Relaxed structures: Fd-3m MgSc2S4(100) on Fm-3m LaN(100)

1 cell of MgSc2S4(100) on 4 of LaN(100), with [01-1] along [011]; the film is strained by −0.5% and −0.5% in the plane and +0.5% along its normal. The learned potential PET-MAD placed the film on the substrate, for up to three pairs of terminations. DFT then relaxed up to 6 Å on each side of the interface, with the rest of the substrate held and the rest of the film rigid, and the same atoms of each slab alone.

The interface (36 La, 7 Mg, 36 N, 28 S and 14 Sc atoms), relaxed in r2SCAN+rVV10:
121
Lattice="7.4812 0 0 0 7.4812 0 0 0 56" pbc="T T F"
La 0.002 0.002 7.012
La 3.743 0.002 7.012
La 0.002 3.743 7.012
La 3.743 3.743 7.012
N 1.864 1.858 7.106
N 5.604 1.858 7.106
N 1.864 5.598 7.106
N 5.604 5.598 7.106
N 3.737 0.003 9.458
N 7.477 0.003 9.458
La 1.873 1.871 9.539
La 5.614 1.871 9.539
N 3.737 3.743 9.458
N 7.477 3.743 9.458
La 1.873 5.611 9.539
La 5.614 5.611 9.539
La 0 0 12.133
La 3.741 0 12.133
N 1.87 1.87 12.133
N 5.611 1.87 12.133
La 0 3.741 12.133
La 3.741 3.741 12.133
N 1.87 5.611 12.133
N 5.611 5.611 12.133
N 0 0 14.778
N 3.741 0 14.778
La 1.87 1.87 14.778
La 5.611 1.87 14.778
N 0 3.741 14.778
N 3.741 3.741 14.778
La 1.87 5.611 14.778
La 5.611 5.611 14.778
La 0 0 17.423
La 3.741 0 17.423
N 1.87 1.87 17.423
N 5.611 1.87 17.423
La 0 3.741 17.423
La 3.741 3.741 17.423
N 1.87 5.611 17.423
N 5.611 5.611 17.423
N 0 0 20.068
N 3.741 0 20.068
La 1.87 1.87 20.068
La 5.611 1.87 20.068
N 0 3.741 20.068
N 3.741 3.741 20.068
La 1.87 5.611 20.068
La 5.611 5.611 20.068
La 0 0 22.713
La 3.741 0 22.713
N 1.87 1.87 22.713
N 5.611 1.87 22.713
La 0 3.741 22.713
La 3.741 3.741 22.713
N 1.87 5.611 22.713
N 5.611 5.611 22.713
N 0.072 7.339 25.204
N 3.766 0.164 25.291
La 5.589 1.869 25.296
La 1.838 5.648 25.314
La 1.836 1.848 25.36
La 5.643 5.665 25.386
N 0.013 3.715 25.462
N 3.665 3.68 25.495
N 6.078 1.439 27.587
N 2.229 6.057 27.652
N 5.484 5.563 27.844
La 3.945 0.206 28.011
La 3.531 4.183 27.984
La 7.1 3.417 28.071
La 0.13 7.19 28.184
N 1.653 1.798 28.67
S 4.565 2.359 30.163
S 1.09 4.687 30.311
Sc 2.106 2.294 30.489
Mg 5.026 1.706 32.372
S 2.734 7.347 32.423
Sc 0.853 5.342 32.622
S 6.385 7.164 32.783
S 2.737 3.596 32.996
S 6.351 3.707 32.957
Sc 4.48 5.434 32.972
Mg 2.51 1.51 34.245
S 0.676 5.477 35.32
S 4.596 5.501 35.441
Sc 6.402 7.307 35.443
S 4.614 1.686 35.481
Sc 6.382 3.63 35.489
S 0.589 1.719 35.593
Mg 2.584 5.423 36.806
Sc 0.709 1.682 38.139
Sc 4.449 1.683 38.142
S 6.309 3.446 38.056
S 6.331 7.401 38.053
S 2.569 3.445 38.226
S 2.591 7.401 38.227
Mg 6.326 5.425 39.475
S 0.82 1.675 40.723
S 4.347 1.695 40.727
Sc 2.585 3.556 40.809
Sc 2.582 7.296 40.813
S 0.821 5.414 40.899
S 4.347 5.437 40.896
Mg 6.324 1.682 42.147
S 2.629 3.634 43.38
Sc 4.516 5.4 43.437
S 2.574 7.117 43.367
S 6.457 7.145 43.473
Sc 0.751 5.305 43.55
S 6.33 3.599 43.701
Mg 2.374 1.631 44.689
S 4.53 1.532 45.933
S 4.598 5.656 45.915
Sc 6.479 7.342 45.928
S 0.576 5.387 46.242
Sc 5.973 3.608 46.402
S 0.653 1.776 46.516
Mg 2.86 5.53 47.677
Sc 2.95 1.721 47.901
S 4.319 3.664 48.459
S 2.961 7.306 49.195

The strained slab of Fd-3m MgSc2S4(100) alone (7 Mg, 28 S and 14 Sc atoms), relaxed in r2SCAN+rVV10:
49
Lattice="7.4812 0 0 0 7.4812 0 0 0 33.6" pbc="T T F"
S 4.423 2.115 7.089
S 0.584 3.479 7.802
Sc 2.524 2.102 8.369
Mg 6.214 1.999 8.594
Sc 0.649 5.101 9.848
S 2.48 7.273 9.753
S 6.354 7.197 10.02
Sc 4.396 5.611 10.322
S 2.719 3.663 10.353
S 6.078 3.731 10.361
Mg 2.624 1.49 11.581
S 0.654 5.473 12.569
Sc 6.428 7.377 12.709
Sc 6.338 3.665 12.838
S 4.582 5.603 12.785
S 4.616 1.721 12.907
S 0.62 1.773 12.889
Mg 2.566 5.46 14.127
S 6.292 3.483 15.377
S 6.314 7.438 15.375
Sc 0.692 1.719 15.46
Sc 4.432 1.72 15.464
S 2.551 3.482 15.547
S 2.574 7.438 15.548
Mg 6.309 5.462 16.797
S 0.802 1.712 18.045
S 4.329 1.732 18.048
Sc 2.568 3.593 18.131
Sc 2.565 7.333 18.134
S 0.803 5.451 18.22
S 4.329 5.474 18.218
Mg 6.307 1.719 19.469
S 2.612 3.671 20.702
S 2.557 7.154 20.689
Sc 4.499 5.437 20.759
S 6.439 7.182 20.794
Sc 0.734 5.342 20.872
S 6.313 3.636 21.022
Mg 2.357 1.668 22.01
S 4.581 5.693 23.236
Sc 6.462 7.379 23.25
S 4.512 1.569 23.254
S 0.559 5.424 23.564
Sc 5.956 3.645 23.724
S 0.636 1.813 23.837
Mg 2.842 5.567 24.998
Sc 2.932 1.758 25.223
S 4.301 3.701 25.78
S 2.944 7.343 26.516
